Relaxed crystal structures

CaAl4SiN6 (P21), relaxed in r2SCAN:
{"group": "P2_1", "cell": {"a": 9.663, "b": 5.026, "c": 5.486, "beta": 90.18}, "sites": [["Ca", "2a", 0.0015, 0.53, 0.3095], ["Si", "2a", 0.1798, 0.0642, 0.1572], ["Al", "2a", 0.1784, 0.5593, 0.8435], ["Al", "2a", 0.3416, 0.5546, 0.3311], ["Al", "2a", 0.3399, 0.0598, 0.6719], ["Al", "2a", 0.4988, 0.0606, 0.165], ["N", "2a", 0.0106, 0.0082, 0.261], ["N", "2a", 0.2045, 0.4043, 0.1463], ["N", "2a", 0.2024, 0.9277, 0.87], ["N", "2a", 0.3276, 0.9392, 0.3366], ["N", "2a", 0.3388, 0.4395, 0.6594], ["N", "2a", 0.5006, 0.4418, 0.166]]}

CaAl3C2N (P63/mmc), relaxed in r2SCAN:
{"group": "P6_3/mmc", "cell": {"a": 3.416, "c": 16.757}, "sites": [["Ca", "2a", 0, 0, 0], ["Al", "2c", "1/3", "2/3", 0.25], ["Al", "4f", "1/3", "2/3", 0.6345], ["C", "4f", "1/3", "2/3", 0.1098], ["N", "2d", "1/3", "2/3", 0.75]]}

CaMgAl2Si2N6 (P21), relaxed in r2SCAN:
{"group": "P2_1", "cell": {"a": 9.674, "b": 4.982, "c": 5.546, "beta": 90.11}, "sites": [["Ca", "2a", 0.7522, 0.528, 0.0756], ["Mg", "2a", 0.7487, 0.0379, 0.4327], ["Si", "2a", 0.9195, 0.0509, 0.9143], ["Si", "2a", 0.5758, 0.5463, 0.5908], ["Al", "2a", 0.9223, 0.5474, 0.5891], ["Al", "2a", 0.5819, 0.057, 0.9107], ["N", "2a", 0.9625, 0.3928, 0.8939], ["N", "2a", 0.5459, 0.4223, 0.8753], ["N", "2a", 0.9362, 0.925, 0.6209], ["N", "2a", 0.5554, 0.9038, 0.5966], ["N", "2a", 0.758, 0.0155, 0.0418], ["N", "2a", 0.741, 0.4666, 0.4963]]}

CaMgAl2Si2N6 (Pc), relaxed in r2SCAN:
{"group": "Pn", "cell": {"a": 5.387, "b": 9.852, "c": 5.169, "beta": 102.87}, "sites": [["Ca", "2a", 0, 0.8325, 0], ["Mg", "2a", -0.009, 0.6577, 0.4832], ["Si", "2a", 0.0123, 0.1715, -0.0138], ["Si", "2a", 0.0085, 0.337, 0.4873], ["Al", "2a", -0.0084, 0.4911, -0.0235], ["Al", "2a", -0.0027, 0.0051, 0.4801], ["N", "2a", 0.438, 0.82, 0.1325], ["N", "2a", 0.411, 0.6769, 0.6303], ["N", "2a", 0.3371, 0.1515, 0.0609], ["N", "2a", 0.3266, 0.3664, 0.5855], ["N", "2a", 0.3501, 0.5278, 0.1026], ["N", "2a", 0.3533, 0.9606, 0.6066]]}

CaMgAl2Si2N6 (P1), relaxed in r2SCAN:
{"group": "P1", "cell": {"a": 5.572, "b": 5.56, "c": 4.975, "alpha": 89.98, "beta": 90.12, "gamma": 60.18}, "sites": [["Ca", "1a", 0, 0.076, 0.528], ["Mg", "1a", -0.0034, 0.4316, 0.0495], ["Si", "1a", 0.3416, 0.7345, 0.0605], ["Si", "1a", 0.3327, 0.42, 0.5537], ["Al", "1a", 0.6486, 0.0817, 0.063], ["Al", "1a", 0.6553, 0.7561, 0.5604], ["N", "1a", 0.4077, 0.6604, 0.4061], ["N", "1a", 0.5727, 0.1008, 0.4329], ["N", "1a", 0.369, 0.4299, 0.91], ["N", "1a", 0.6083, 0.782, 0.9355], ["N", "1a", 0.013, 0.029, 0.0182], ["N", "1a", 0.007, 0.4925, 0.4735]]}
